Relaxed structures from a DFT study of gaseous HSCH2CH2SH; name: 1,2-ethanedithiol

They can include metastable forms and fragments. An ion may have rearranged or come apart. Learned potentials proposed many of the starting structures.

The neutral form of the molecule with SMILES SCCS (2 C, 6 H and 2 S atoms, singlet), relaxed in ωB97X-D3(BJ):
10
pbc="F F F"
S 1.626 -0.201 -1.032
C 0.3 -0.895 -0.016
C -0.941 -0.017 0.081
S -0.676 1.555 0.936
H 2.039 0.714 -0.147
H 0.69 -1.123 0.977
H 0.04 -1.842 -0.496
H -1.707 -0.534 0.666
H -1.354 0.177 -0.91
H -0.019 2.165 -0.058

The cation of the molecule with SMILES SCCS (2 C, 6 H and 2 S atoms, charge +1, doublet), relaxed in ωB97X-D3(BJ):
10
pbc="F F F"
S 1.44 -0.012 -1.051
C 0.502 -0.671 0.36
C -0.679 0.271 0.549
S -1.031 0.961 -1.095
H 1.84 1.139 -0.483
H 1.14 -0.773 1.238
H 0.183 -1.666 0.043
H -0.417 1.134 1.164
H -1.566 -0.201 0.971
H -1.41 -0.181 -1.696

The anion of the molecule with SMILES SCCS (2 C, 6 H and 2 S atoms, charge -1, doublet), relaxed in ωB97X-D3(BJ):
10
pbc="F F F"
S -0.797 -0.727 -1.35
C 0.236 -1.046 0.141
C -0.467 -0.57 1.349
S 0.3 2.574 -0.76
H -0.535 0.643 -1.309
H 1.17 -0.506 -0.011
H 0.429 -2.122 0.162
H -0.433 0.491 1.57
H -1.272 -1.166 1.769
H 1.369 2.431 -1.559

The neutral form of the molecule with SMILES [S]CCS (2 C, 5 H and 2 S atoms, doublet), relaxed in ωB97X-D3(BJ):
9
pbc="F F F"
S -0.443 1.917 -0.73
C -0.884 0.305 -0.096
C 0.255 -0.706 -0.07
S 1.595 -0.256 1.056
H -1.284 0.46 0.911
H -1.717 -0.061 -0.708
H 0.653 -0.862 -1.074
H -0.116 -1.668 0.293
H 1.942 0.87 0.417

The cation of the molecule with SMILES [S]CCS (2 C, 5 H and 2 S atoms, charge +1, singlet), relaxed in ωB97X-D3(BJ):
9
pbc="F F F"
S -0.342 0.864 0.721
C -1.347 0.605 -0.756
C 0.832 -0.286 0.579
S 2.05 -0.467 1.715
H -2.153 1.335 -0.686
H -0.753 0.798 -1.648
H 0.813 -0.953 -0.28
H -1.763 -0.401 -0.752
H 2.663 -1.495 1.106

The anion of the molecule with SMILES [S]CCS (2 C, 5 H and 2 S atoms, charge -1, singlet), relaxed in ωB97X-D3(BJ):
9
pbc="F F F"
S -0.231 1.923 -0.711
C -0.826 0.33 -0.083
C 0.25 -0.761 -0.085
S 1.679 -0.276 0.922
H -1.203 0.436 0.942
H -1.657 -0.033 -0.701
H 0.585 -0.937 -1.11
H -0.135 -1.699 0.33
H 1.537 1.017 0.495

The neutral form of the molecule with SMILES S[CH]CS (2 C, 5 H and 2 S atoms, doublet), relaxed in ωB97X-D3(BJ):
9
pbc="F F F"
S -1.856 0.069 -0.976
C -0.593 -0.78 -0.189
C 0.375 -0.124 0.726
S 1.256 1.302 -0.002
H -1.278 1.281 -0.926
H -0.633 -1.859 -0.261
H -0.123 0.311 1.601
H 1.104 -0.849 1.089
H 1.749 0.65 -1.063

The cation of the molecule with SMILES S[CH]CS (2 C, 5 H and 2 S atoms, charge +1, singlet), relaxed in ωB97X-D3(BJ):
9
pbc="F F F"
S -1.784 -0.143 0.491
C -0.336 0.341 -0.329
C 0.713 -0.646 -0.579
S 1.329 0.519 0.696
H -2.295 1.088 0.64
H -0.372 1.211 -0.976
H 1.299 -0.553 -1.488
H 0.578 -1.659 -0.216
H 0.867 -0.159 1.761

The anion of the molecule with SMILES S[CH]CS (2 C, 5 H and 2 S atoms, charge -1, singlet), relaxed in ωB97X-D3(BJ):
9
pbc="F F F"
S 0.079 1.373 0.628
C -0.24 0.196 -0.615
C -0.971 0.384 -1.715
S 1.841 -1.077 2.205
H 0.869 0.457 1.409
H 0.233 -0.764 -0.414
H -1.451 1.334 -1.932
H -1.106 -0.422 -2.43
H 0.745 -1.483 2.864
